Relaxed point defects in BaNaSb (P-62m)

Each is one defect in a periodic cell, named by the atoms that it adds and removes. Nearby atoms may have rearranged, and its site needn't be the most stable one. Unless it was free, the lattice is the bulk crystal's, which may come from another functional.

One Sb vacancy (Ba18Na18Sb17, charge +3), loosely relaxed in r2SCAN+rVV10:
53
Lattice="0 0 10.0942 12.7172 7.3423 0 0 14.6846 0" pbc="T T T"
Ba 5.988 10.42 0.025
Ba 1.802 11.627 0.023
Ba 4.942 14.663 0.019
Sb 4.091 2.534 2.526
Sb 8.478 4.896 2.519
Na 3.536 5.646 2.524
Na 6.359 7.398 2.521
Na 11.6 8.8 2.523
Na 3.217 9.1 2.519
Sb 0.004 9.619 2.522
Sb 8.627 9.882 2.526
Sb 4.244 12.24 2.519
Na 7.476 12.919 2.52
Na 2.037 14.69 2.513
Na 10.301 14.922 2.523
Na 7.373 16.492 2.521
Na 11.709 20.161 2.523
Sb 4.241 7.348 5.05
Ba 5.987 10.423 5.02
Ba 1.798 11.63 5.019
Sb 0.014 14.673 5.044
Ba 4.933 14.664 5.022
Sb 8.469 14.669 5.049
Ba 6.034 4.285 5.062
Ba 9.174 7.322 5.052
Ba 10.224 17.767 5.057
Ba 1.853 2.973 5.208
Ba 0.743 7.458 5.197
Ba 10.136 11.587 5.203
Sb 0.001 4.893 7.562
Sb 8.477 4.895 7.566
Na 3.27 5.593 7.564
Na 6.281 7.335 7.565
Na 11.688 9.046 7.562
Na 3.308 9.174 7.565
Sb 0.021 9.834 7.565
Sb 8.428 9.781 7.57
Sb 4.24 12.239 7.566
Na 7.358 12.962 7.574
Na 2.054 14.579 7.568
Na 10.477 14.719 7.562
Na 7.469 16.451 7.57
Sb 4.274 17.098 7.569
Na 11.692 20.261 7.566
Ba 1.853 2.983 9.935
Ba 0.735 7.457 9.931
Ba 10.139 11.587 9.931
Ba 6.035 4.285 10.078
Sb 4.234 7.346 10.083
Ba 9.179 7.317 10.082
Sb 0.012 14.678 10.087
Sb 8.483 14.671 10.09
Ba 10.224 17.767 10.081

One Sb vacancy (Ba18Na18Sb17, charge +1), relaxed in r2SCAN+rVV10:
53
Lattice="0 0 10.0942 12.7172 7.3423 0 0 14.6846 0" pbc="T T T"
Sb 4.234 2.451 2.518
Sb 0.007 4.888 2.514
Na 3.227 5.596 2.549
Na 11.678 9.146 2.538
Sb 8.481 9.79 2.518
Sb 4.232 12.243 2.513
Na 7.459 12.915 2.523
Na 2.086 14.688 2.543
Na 10.519 14.68 2.516
Na 7.461 16.441 2.524
Sb 12.712 17.135 2.515
Sb 8.483 19.579 2.514
Na 6.253 7.349 2.55
Na 3.231 9.089 2.552
Na 11.681 20.21 2.553
Ba 1.783 3.086 5.047
Ba 6.019 4.264 5.049
Sb 4.243 7.334 5.044
Ba 9.159 7.348 5.049
Ba 0.689 7.353 5.042
Ba 1.781 11.598 5.048
Ba 10.247 11.622 5.043
Sb 0.003 14.681 5.043
Ba 4.955 14.689 5.044
Sb 8.483 14.671 5.039
Ba 6.015 10.422 5.051
Ba 10.241 17.737 5.053
Na 3.231 5.601 7.539
Na 6.261 7.346 7.54
Na 3.234 9.093 7.536
Na 11.666 9.15 7.544
Na 2.093 14.673 7.543
Na 11.673 20.22 7.538
Sb 0 4.897 7.564
Sb 8.481 4.902 7.57
Sb 0 9.8 7.574
Sb 8.482 9.786 7.572
Sb 4.242 12.244 7.569
Na 7.462 12.916 7.558
Na 10.52 14.684 7.553
Na 7.464 16.444 7.556
Sb 4.241 17.13 7.57
Ba 1.835 3.174 10.08
Ba 6.014 4.272 10.082
Ba 9.04 7.347 10.09
Ba 0.68 7.352 10.083
Sb 4.238 7.354 10.091
Ba 6.024 10.433 10.086
Ba 1.855 11.473 10.083
Ba 10.25 11.62 10.086
Ba 4.963 14.692 10.083
Sb 8.486 14.661 10.088
Ba 10.233 17.722 10.08

One Sb vacancy (Ba18Na18Sb17, charge -1), relaxed in r2SCAN+rVV10:
53
Lattice="0 0 10.0942 12.7172 7.3423 0 0 14.6846 0" pbc="T T T"
Ba 9.068 7.284 0.013
Ba 0.695 7.358 0.001
Ba 10.274 17.791 0.015
Na 2.068 14.713 2.419
Na 11.652 20.242 2.403
Sb 4.251 2.455 2.536
Sb 0.01 4.876 2.516
Sb 8.428 4.867 2.546
Na 6.256 7.342 2.546
Na 3.216 9.108 2.51
Na 11.694 9.102 2.479
Sb 0.018 9.75 2.539
Sb 8.49 9.79 2.52
Sb 4.229 12.236 2.523
Na 7.451 12.912 2.509
Na 10.527 14.677 2.512
Na 7.45 16.43 2.523
Na 3.221 5.582 2.551
Ba 1.771 3.05 5.049
Ba 6.008 4.282 5.041
Ba 9.188 7.331 5.035
Sb 4.236 7.351 5.041
Ba 6.022 10.418 5.035
Ba 1.77 11.619 5.043
Ba 10.261 11.604 5.043
Sb 0.009 14.665 5.043
Ba 4.929 14.685 5.047
Sb 8.49 14.663 5.043
Ba 10.255 17.763 5.037
Ba 0.689 7.333 5.05
Sb 4.286 2.476 7.542
Sb 8.463 4.887 7.546
Na 3.236 5.603 7.54
Na 6.277 7.343 7.543
Sb 4.261 12.206 7.546
Sb -0.001 4.894 7.563
Na 3.226 9.113 7.567
Na 11.711 9.114 7.608
Sb 0.011 9.791 7.557
Sb 8.49 9.771 7.567
Na 7.455 12.902 7.571
Na 10.529 14.687 7.574
Na 7.478 16.449 7.559
Na 2.08 14.716 7.668
Na 11.658 20.243 7.68
Ba 1.885 3.172 10.071
Ba 6.039 4.24 10.091
Sb 4.255 7.315 10.09
Ba 5.997 10.415 10.081
Ba 10.256 11.615 10.085
Ba 1.715 11.693 10.092
Ba 4.901 14.688 10.069
Sb 8.481 14.665 10.087

One Ba vacancy (Ba17Na18Sb18, charge -2), relaxed in r2SCAN+rVV10:
53
Lattice="0 0 10.0942 12.7172 7.3423 0 0 14.6846 0" pbc="T T T"
Ba 1.858 3 0.002
Ba 5.966 4.178 0.001
Ba 0.623 7.341 0.001
Ba 5.956 10.511 0.001
Ba 10.279 17.791 0.001
Na 2.287 14.685 2.302
Na 7.331 13.008 2.377
Na 7.331 16.367 2.372
Na 3.213 5.573 2.539
Na 6.273 7.341 2.496
Na 3.213 9.112 2.541
Na 11.737 9.103 2.524
Sb 0 9.79 2.532
Sb 8.486 9.795 2.513
Sb 12.716 12.239 2.53
Na 10.507 14.683 2.549
Sb 8.486 19.58 2.512
Na 11.737 20.269 2.523
Sb 4.22 2.532 2.579
Sb 4.218 12.16 2.574
Ba 1.765 3.045 5.042
Ba 6.023 4.252 5.04
Ba 0.704 7.343 5.036
Sb 4.25 7.333 5.043
Ba 9.18 7.344 5.037
Ba 6.013 10.437 5.039
Ba 1.773 11.642 5.04
Ba 10.22 11.637 5.037
Sb 0.031 14.677 5.043
Ba 4.893 14.686 5.038
Sb 8.408 14.677 5.041
Ba 10.207 17.738 5.041
Sb 4.222 2.529 7.512
Na 3.217 9.112 7.548
Sb 4.221 12.158 7.509
Na 10.506 14.684 7.542
Na 3.214 5.574 7.55
Na 6.268 7.344 7.584
Na 11.739 9.099 7.567
Sb 0.001 9.789 7.558
Sb 8.483 9.794 7.574
Sb 12.716 12.24 7.556
Sb 8.485 19.58 7.573
Na 11.738 20.27 7.569
Na 7.33 13.007 7.709
Na 7.329 16.363 7.712
Na 2.291 14.684 7.792
Sb 4.219 7.336 10.092
Ba 9.154 7.341 10.093
Sb 12.676 7.337 10.091
Ba 10.288 11.589 10.092
Ba 1.865 11.68 10.093
Sb 8.72 14.684 10.088

One interstitial Ba atom (Ba19Na18Sb18, charge +2), relaxed in r2SCAN+rVV10:
55
Lattice="0 0 10.0942 12.7172 7.3423 0 0 14.6846 0" pbc="T T T"
Ba 1.696 3.137 0.022
Ba 5.99 4.28 0.047
Sb 4.204 7.337 0.014
Ba 1.705 11.547 0.011
Sb 12.714 22.02 0.008
Ba 5.989 10.411 0.05
Sb 4.113 2.476 2.522
Sb 8.487 5.012 2.517
Na 3.157 5.616 2.525
Na 6.233 7.343 2.52
Na 3.157 9.069 2.526
Na 11.65 9.099 2.522
Sb 8.49 9.676 2.523
Sb 4.108 12.203 2.521
Sb 12.601 12.239 2.519
Na 8.495 12.583 2.524
Na 1.962 14.687 2.523
Ba 6.3 14.676 2.523
Na 10.717 14.693 2.524
Na 8.467 16.787 2.508
Sb 12.608 17.144 2.524
Na 11.653 20.277 2.523
Ba 1.696 3.132 5.027
Ba 5.992 4.278 4.995
Sb 4.212 7.335 5.033
Sb 12.71 7.34 5.037
Ba 5.991 10.41 5.001
Ba 1.701 11.557 5.031
Ba 9.139 7.35 5.077
Ba 0.691 7.35 5.051
Sb 8.474 14.677 5.066
Ba 10.287 11.526 5.168
Ba 10.282 17.839 5.161
Ba 4.529 14.686 5.373
Sb 4.151 2.546 7.573
Sb 8.412 4.893 7.571
Na 3.208 5.617 7.57
Na 6.226 7.344 7.572
Na 3.21 9.071 7.569
Na 11.678 9.079 7.57
Sb 8.412 9.797 7.573
Sb 4.153 12.141 7.57
Sb 12.709 12.257 7.57
Na 7.391 12.894 7.574
Na 1.775 14.686 7.572
Na 10.515 14.691 7.565
Na 7.394 16.479 7.575
Sb 12.707 17.123 7.57
Na 11.676 20.294 7.569
Ba 4.508 14.684 9.777
Ba 10.287 11.531 9.972
Ba 10.292 17.848 9.977
Ba 0.688 7.352 10.087
Ba 9.142 7.351 10.06
Sb 8.479 14.681 10.07

Na in place of one Ba atom (Ba17Na19Sb18, charge -1), relaxed in r2SCAN+rVV10:
54
Lattice="0 0 10.0942 12.7172 7.3423 0 0 14.6846 0" pbc="T T T"
Ba 1.816 3.001 -0.001
Ba 5.998 10.478 0.001
Ba 10.255 11.611 0
Na 5.028 14.687 0.004
Na 2.133 14.686 2.438
Sb 0.007 4.889 2.516
Na 3.224 5.558 2.519
Na 6.276 7.343 2.504
Na 3.223 9.12 2.504
Na 11.705 9.103 2.516
Sb 0.008 9.792 2.521
Sb 8.474 9.8 2.515
Sb 4.234 12.246 2.506
Na 7.403 12.961 2.457
Na 10.512 14.684 2.501
Na 7.403 16.4 2.46
Sb 4.24 17.124 2.512
Sb 8.474 19.572 2.516
Na 11.709 20.26 2.516
Ba 1.794 3.053 5.045
Ba 6.002 4.241 5.046
Ba 0.711 7.343 5.039
Sb 4.245 7.331 5.04
Ba 9.17 7.35 5.038
Ba 6.006 10.422 5.038
Ba 1.788 11.623 5.04
Ba 10.23 11.623 5.037
Sb 0.014 14.673 5.042
Ba 4.913 14.695 5.042
Sb 8.462 14.676 5.039
Ba 10.233 17.739 5.045
Sb 0.003 4.888 7.563
Na 3.223 5.556 7.569
Na 6.274 7.341 7.571
Na 3.225 9.117 7.567
Na 11.705 9.102 7.561
Sb 0.008 9.792 7.567
Sb 8.473 9.8 7.57
Sb 4.237 12.238 7.569
Na 7.399 12.961 7.625
Na 10.51 14.685 7.567
Na 7.399 16.397 7.627
Sb 4.24 17.12 7.583
Sb 8.474 19.572 7.568
Na 11.706 20.26 7.563
Na 2.135 14.688 7.66
Ba 5.991 4.19 10.089
Ba 0.681 7.348 10.09
Sb 4.25 7.329 10.088
Sb 12.666 7.334 10.088
Ba 9.139 7.352 10.089
Ba 1.804 11.663 10.088
Sb 8.532 14.678 10.084
Ba 10.265 17.753 10.091
